Relaxed structures: 4H SiC(11-20) on Pbcm TlF(100)

1 cell of SiC(11-20) on 2 of TlF(100), with [1-100] along [010]; the film is strained by +0.6% and +0.2% in the plane and −0.1% along its normal. The learned potential PET-MAD placed the film on the substrate, for up to three pairs of terminations. DFT then relaxed up to 6 Å on each side of the interface, with the rest of the substrate held and the rest of the film rigid, and the same atoms of each slab alone.

The interface (48 C, 24 F, 48 Si and 24 Tl atoms), relaxed in r2SCAN+rVV10:
144
Lattice="0 5.3555 0 -10.0876 0 0 0 0 48" pbc="T T F"
Tl -6.304 0.067 6.642
Tl -1.26 0.067 6.642
Tl -8.825 2.627 6.649
Tl -3.781 2.627 6.649
F -6.302 3.015 7.406
F -1.258 3.015 7.406
F -8.821 5.038 7.405
F -3.778 5.038 7.405
F -6.306 0.336 9.067
F -1.262 0.336 9.067
F -8.829 2.349 9.071
F -3.786 2.349 9.071
Tl -6.308 2.744 9.824
Tl -1.264 2.744 9.824
Tl -8.828 5.292 9.825
Tl -3.785 5.292 9.825
Tl -6.305 0.07 12.742
Tl -1.261 0.07 12.742
Tl -8.827 2.608 12.742
Tl -3.783 2.608 12.742
F -6.305 3.015 13.492
F -1.261 3.015 13.492
F -8.827 5.018 13.492
F -3.783 5.018 13.492
F -6.305 0.337 15.163
F -1.261 0.337 15.163
F -8.827 2.341 15.163
F -3.783 2.341 15.163
Tl -6.305 2.748 15.913
Tl -1.261 2.748 15.913
Tl -8.827 5.286 15.913
Tl -3.783 5.286 15.913
Tl -3.799 2.684 18.845
Tl -6.31 0.176 18.858
Tl -8.824 2.669 18.85
Tl -1.275 5.203 18.873
F -1.238 2.279 19.636
F -6.287 3.139 19.64
F -8.845 0.053 19.661
F -3.826 5.155 19.679
F -6.255 0.61 21.229
F -3.685 2.412 21.214
F -8.72 2.854 21.224
F -1.219 4.772 21.245
Tl -1.325 2.387 21.984
Tl -6.367 2.958 21.988
Tl -3.948 0.098 22.126
Tl -8.979 5.222 22.112
C -8.705 2.662 24.445
C -3.662 2.664 24.445
C -6.209 0.908 24.542
C -1.165 4.419 24.543
Si -5.43 2.519 24.624
Si -0.386 2.809 24.625
Si -7.966 1.047 24.673
Si -2.922 4.28 24.671
Si -3.012 1.771 25.938
Si -8.056 3.556 25.938
C -3.658 0.002 25.985
C -1.124 1.759 25.971
C -6.168 3.568 25.971
C -8.701 5.325 25.986
Si -5.541 5.332 25.972
Si -0.497 5.35 25.972
Si -8.045 0.884 27.542
C -6.149 0.871 27.542
C -8.675 2.67 27.523
Si -5.523 2.653 27.536
C -3.632 2.657 27.523
Si -0.479 2.675 27.536
Si -3.001 4.443 27.541
C -1.106 4.457 27.543
Si -3.007 1.77 29.062
C -1.109 1.768 29.063
Si -8.05 3.557 29.062
C -6.152 3.56 29.064
C -8.681 5.34 29.069
Si -5.527 5.342 29.071
C -3.637 5.343 29.069
Si -0.483 5.341 29.071
Si -8.046 0.882 30.604
C -6.148 0.883 30.605
C -8.679 2.664 30.605
Si -5.527 2.666 30.604
C -3.636 2.663 30.604
Si -0.482 2.662 30.604
Si -3.002 4.445 30.604
C -1.105 4.443 30.604
Si -3.002 1.767 32.14
C -1.105 1.765 32.14
Si -8.046 3.56 32.14
C -6.148 3.56 32.141
C -8.679 5.341 32.141
Si -5.527 5.344 32.14
C -3.636 5.341 32.14
Si -0.482 5.34 32.14
Si -8.046 0.882 33.676
C -6.148 0.883 33.677
C -8.679 2.664 33.676
Si -5.527 2.666 33.676
C -3.636 2.663 33.676
Si -0.482 2.662 33.676
Si -3.002 4.445 33.676
C -1.105 4.443 33.676
Si -3.002 1.767 35.212
C -1.105 1.765 35.212
Si -8.046 3.56 35.212
C -6.148 3.56 35.213
C -8.679 5.341 35.212
Si -5.527 5.344 35.212
C -3.636 5.341 35.212
Si -0.482 5.34 35.212
C -6.152 0.885 36.746
C -8.681 2.662 36.744
Si -5.527 2.664 36.745
C -3.637 2.667 36.743
Si -0.484 2.663 36.743
Si -3.005 4.448 36.75
C -1.109 4.444 36.746
Si -8.049 0.88 36.75
Si -3.001 1.769 38.261
C -1.105 1.779 38.276
Si -8.044 3.56 38.261
C -6.148 3.55 38.278
C -8.678 5.346 38.292
Si -5.529 5.335 38.266
C -3.635 5.339 38.291
Si -0.484 5.35 38.265
C -6.169 0.894 39.834
C -8.701 2.645 39.83
C -3.657 2.687 39.829
Si -0.492 2.677 39.848
C -1.128 4.434 39.832
Si -8.052 0.883 39.873
Si -5.535 2.65 39.85
Si -3.01 4.448 39.875
Si -0.362 0.173 41.114
Si -2.901 1.566 41.085
Si -7.944 3.764 41.088
Si -5.405 5.154 41.116
C -1.168 1.74 41.273
C -6.213 3.587 41.276
C -3.675 0.004 41.354
C -8.719 5.326 41.353

The strained slab of 4H SiC(11-20) alone (48 C and 48 Si atoms), relaxed in r2SCAN+rVV10:
96
Lattice="0 5.3555 0 -10.0876 0 0 0 0 30.24" pbc="T T F"
C -3.695 2.671 6.65
C -6.242 0.921 6.749
C -8.739 2.657 6.65
C -1.199 4.407 6.749
Si -7.977 1.077 6.927
Si -5.435 2.495 6.879
Si -0.392 2.832 6.879
Si -2.933 4.25 6.927
Si -3.033 1.771 8.135
Si -8.077 3.557 8.135
C -3.679 0.004 8.198
C -1.146 1.755 8.183
C -6.19 3.573 8.183
C -8.723 5.323 8.198
Si -5.561 5.336 8.175
Si -0.517 5.348 8.175
C -8.692 2.671 9.733
C -3.648 2.656 9.733
Si -8.064 0.883 9.756
C -6.167 0.871 9.753
Si -5.541 2.654 9.751
Si -0.497 2.673 9.751
Si -3.02 4.444 9.756
C -1.123 4.457 9.752
Si -3.025 1.771 11.272
C -1.126 1.766 11.276
Si -8.068 3.556 11.272
C -6.17 3.561 11.277
C -8.7 5.339 11.283
Si -5.546 5.343 11.282
C -3.656 5.344 11.282
Si -0.502 5.34 11.281
Si -8.065 0.882 12.816
C -6.167 0.883 12.816
C -8.698 2.664 12.816
Si -5.546 2.666 12.816
C -3.654 2.663 12.816
Si -0.501 2.662 12.815
Si -3.021 4.445 12.816
C -1.124 4.443 12.816
Si -3.021 1.767 14.351
C -1.124 1.765 14.351
Si -8.065 3.56 14.352
C -6.167 3.56 14.352
C -8.698 5.341 14.352
Si -5.546 5.344 14.352
C -3.654 5.341 14.352
Si -0.501 5.34 14.351
Si -8.065 0.882 15.888
C -6.167 0.883 15.888
C -8.698 2.664 15.888
Si -5.546 2.666 15.888
C -3.654 2.663 15.888
Si -0.501 2.662 15.887
Si -3.021 4.445 15.887
C -1.124 4.443 15.887
Si -3.021 1.767 17.423
C -1.124 1.765 17.423
Si -8.065 3.56 17.424
C -6.167 3.56 17.424
C -8.698 5.341 17.424
Si -5.546 5.344 17.424
C -3.654 5.341 17.424
Si -0.501 5.34 17.423
Si -8.068 0.88 18.962
C -6.171 0.885 18.958
C -8.7 2.662 18.956
Si -5.546 2.664 18.956
C -3.656 2.667 18.955
Si -0.502 2.663 18.955
Si -3.023 4.448 18.962
C -1.127 4.444 18.958
Si -3.02 1.769 20.472
C -1.123 1.779 20.488
Si -8.063 3.56 20.473
C -6.167 3.55 20.49
C -8.697 5.346 20.503
Si -5.548 5.335 20.477
C -3.654 5.339 20.503
Si -0.503 5.35 20.477
C -6.188 0.894 22.046
C -8.719 2.645 22.042
C -3.676 2.687 22.041
C -1.147 4.434 22.043
Si -8.071 0.883 22.085
Si -5.554 2.65 22.062
Si -0.511 2.677 22.059
Si -3.029 4.448 22.087
Si -0.381 0.173 23.326
Si -2.92 1.566 23.297
Si -7.963 3.764 23.3
Si -5.424 5.154 23.328
C -1.187 1.74 23.485
C -6.231 3.587 23.488
C -3.694 0.004 23.566
C -8.738 5.326 23.565
